Relaxed surfaces of RhPdBi6 (Pmmn)

Miller indices refer to the conventional cell with roughly a = 9.8 Å, b = 9.8 Å, c = 9.8 Å. A slab's termination, or an adsorbate's site, needn't be the most stable one. Unless it was free, the lattice is the bulk crystal's, which may come from another functional.

A (001) slab (24 Bi, 4 Pd and 4 Rh atoms), relaxed in r2SCAN with the first 16 atoms held:
32
Lattice="9.788 0 0 0 9.7938 0 0 0 22.7136" pbc="T T F"
Bi 1.511 4.897 5.995
Bi 8.277 4.897 5.995
Bi 0 1.485 6.172
Bi 0 8.308 6.172
Pd 2.395 2.474 6.97
Pd 7.394 2.474 6.97
Pd 2.395 7.32 6.97
Pd 7.394 7.32 6.97
Bi 3.344 0 7.721
Bi 6.444 0 7.721
Bi 4.894 3.355 7.804
Bi 4.894 6.438 7.804
Bi 1.543 3.312 9.397
Bi 8.245 3.312 9.397
Bi 1.543 6.482 9.397
Bi 8.245 6.482 9.397
Bi 3.313 0 10.912
Bi 6.475 0 10.912
Bi 4.894 3.348 11.007
Bi 4.894 6.446 11.007
Rh 2.465 2.429 11.811
Rh 7.323 2.429 11.811
Rh 2.465 7.364 11.811
Rh 7.323 7.364 11.811
Bi 0 1.462 12.236
Bi 0 8.331 12.236
Bi 1.536 4.897 12.501
Bi 8.252 4.897 12.501
Bi 3.365 1.54 14.199
Bi 6.423 1.54 14.199
Bi 3.365 8.253 14.199
Bi 6.423 8.253 14.199

A (001) slab (24 Bi, 4 Pd and 4 Rh atoms), relaxed in r2SCAN with the first 16 atoms held:
32
Lattice="9.788 0 0 0 9.7938 0 0 0 22.7136" pbc="T T F"
Bi 3.364 1.541 6.017
Bi 6.424 1.541 6.017
Bi 3.364 8.252 6.017
Bi 6.424 8.252 6.017
Bi 1.53 4.897 7.698
Bi 8.258 4.897 7.698
Bi 0 1.462 7.958
Bi 0 8.332 7.958
Rh 2.447 2.448 8.398
Rh 7.341 2.448 8.398
Rh 2.447 7.345 8.398
Rh 7.341 7.345 8.398
Bi 4.894 3.358 9.193
Bi 4.894 6.436 9.193
Bi 3.295 0 9.277
Bi 6.493 0 9.277
Bi 1.542 3.35 10.802
Bi 8.246 3.35 10.802
Bi 1.542 6.443 10.802
Bi 8.246 6.443 10.802
Bi 4.894 3.355 12.404
Bi 4.894 6.439 12.404
Bi 3.341 0 12.489
Bi 6.447 0 12.489
Pd 2.389 2.478 13.226
Pd 7.399 2.478 13.226
Pd 2.389 7.316 13.226
Pd 7.399 7.316 13.226
Bi 0 1.486 14.034
Bi 0 8.308 14.034
Bi 1.511 4.897 14.218
Bi 8.278 4.897 14.218

A (001) slab with H added as an adsorbate (24 Bi, 1 H, 4 Pd and 4 Rh atoms), relaxed in r2SCAN with the first 16 atoms held:
33
Lattice="9.788 0 0 0 9.7938 0 0 0 22.7136" pbc="T T F"
Bi 3.364 1.541 6.017
Bi 6.424 1.541 6.017
Bi 3.364 8.252 6.017
Bi 6.424 8.252 6.017
Bi 1.53 4.897 7.698
Bi 8.258 4.897 7.698
Bi 0 1.462 7.958
Bi 0 8.332 7.958
Rh 2.447 2.448 8.398
Rh 7.341 2.448 8.398
Rh 2.447 7.345 8.398
Rh 7.341 7.345 8.398
Bi 4.894 3.358 9.193
Bi 4.894 6.436 9.193
Bi 3.295 0 9.277
Bi 6.493 0 9.277
Bi 1.502 3.295 10.8
Bi 8.212 3.387 10.833
Bi 1.495 6.402 10.78
Bi 8.217 6.485 10.817
Bi 4.875 3.306 12.418
Bi 4.872 6.385 12.409
Bi 3.338 9.752 12.508
Bi 6.445 9.774 12.491
Pd 2.361 2.427 13.218
Pd 7.384 2.443 13.242
Pd 2.375 7.276 13.196
Pd 7.353 7.302 13.29
Bi 0.009 8.275 14.04
Bi 9.767 1.474 14.097
Bi 1.478 4.857 14.184
Bi 8.248 4.838 14.299
H 6.754 7.771 14.682

A (001) slab with H added as an adsorbate (24 Bi, 1 H, 4 Pd and 4 Rh atoms), relaxed in r2SCAN with the first 16 atoms held:
33
Lattice="9.788 0 0 0 9.7938 0 0 0 22.7136" pbc="T T F"
Bi 3.364 1.541 6.017
Bi 6.424 1.541 6.017
Bi 3.364 8.252 6.017
Bi 6.424 8.252 6.017
Bi 1.53 4.897 7.698
Bi 8.258 4.897 7.698
Bi 0 1.462 7.958
Bi 0 8.332 7.958
Rh 2.447 2.448 8.398
Rh 7.341 2.448 8.398
Rh 2.447 7.345 8.398
Rh 7.341 7.345 8.398
Bi 4.894 3.358 9.193
Bi 4.894 6.436 9.193
Bi 3.295 0 9.277
Bi 6.493 0 9.277
Bi 1.569 3.291 10.821
Bi 8.286 3.394 10.783
Bi 1.579 6.387 10.829
Bi 8.295 6.502 10.794
Bi 4.914 3.407 12.409
Bi 4.916 6.485 12.417
Bi 3.361 0.027 12.488
Bi 6.474 0.057 12.511
Pd 7.428 2.534 13.204
Pd 2.415 7.362 13.227
Pd 7.427 7.37 13.204
Pd 2.419 2.479 13.299
Bi 0.026 8.384 13.98
Bi 9.774 1.584 14.212
Bi 8.308 4.954 14.193
Bi 1.533 4.964 14.268
H 2.973 1.967 14.695

A (001) slab with CO added as an adsorbate (24 Bi, 1 C, 1 O, 4 Pd and 4 Rh atoms), relaxed in r2SCAN with the first 16 atoms held:
34
Lattice="9.788 0 0 0 9.7938 0 0 0 22.7136" pbc="T T F"
Bi 3.364 1.541 6.017
Bi 6.424 1.541 6.017
Bi 3.364 8.252 6.017
Bi 6.424 8.252 6.017
Bi 1.53 4.897 7.698
Bi 8.258 4.897 7.698
Bi 0 1.462 7.958
Bi 0 8.332 7.958
Rh 2.447 2.448 8.398
Rh 7.341 2.448 8.398
Rh 2.447 7.345 8.398
Rh 7.341 7.345 8.398
Bi 4.894 3.358 9.193
Bi 4.894 6.436 9.193
Bi 3.295 0 9.277
Bi 6.493 0 9.277
Bi 8.284 3.38 10.793
Bi 1.551 6.367 10.809
Bi 8.276 6.487 10.797
Bi 1.582 3.269 10.884
Bi 3.321 0.056 12.424
Bi 4.92 3.507 12.352
Bi 4.867 6.569 12.418
Bi 6.424 0.097 12.515
Pd 7.381 2.582 13.212
Pd 2.352 7.415 13.18
Pd 7.368 7.41 13.178
Pd 2.452 2.563 13.412
Bi 9.754 8.477 13.838
Bi 8.225 5.011 14.207
Bi 9.689 1.643 14.253
Bi 1.437 5.1 14.344
C 3.244 2.22 15.143
O 3.704 2.022 16.167
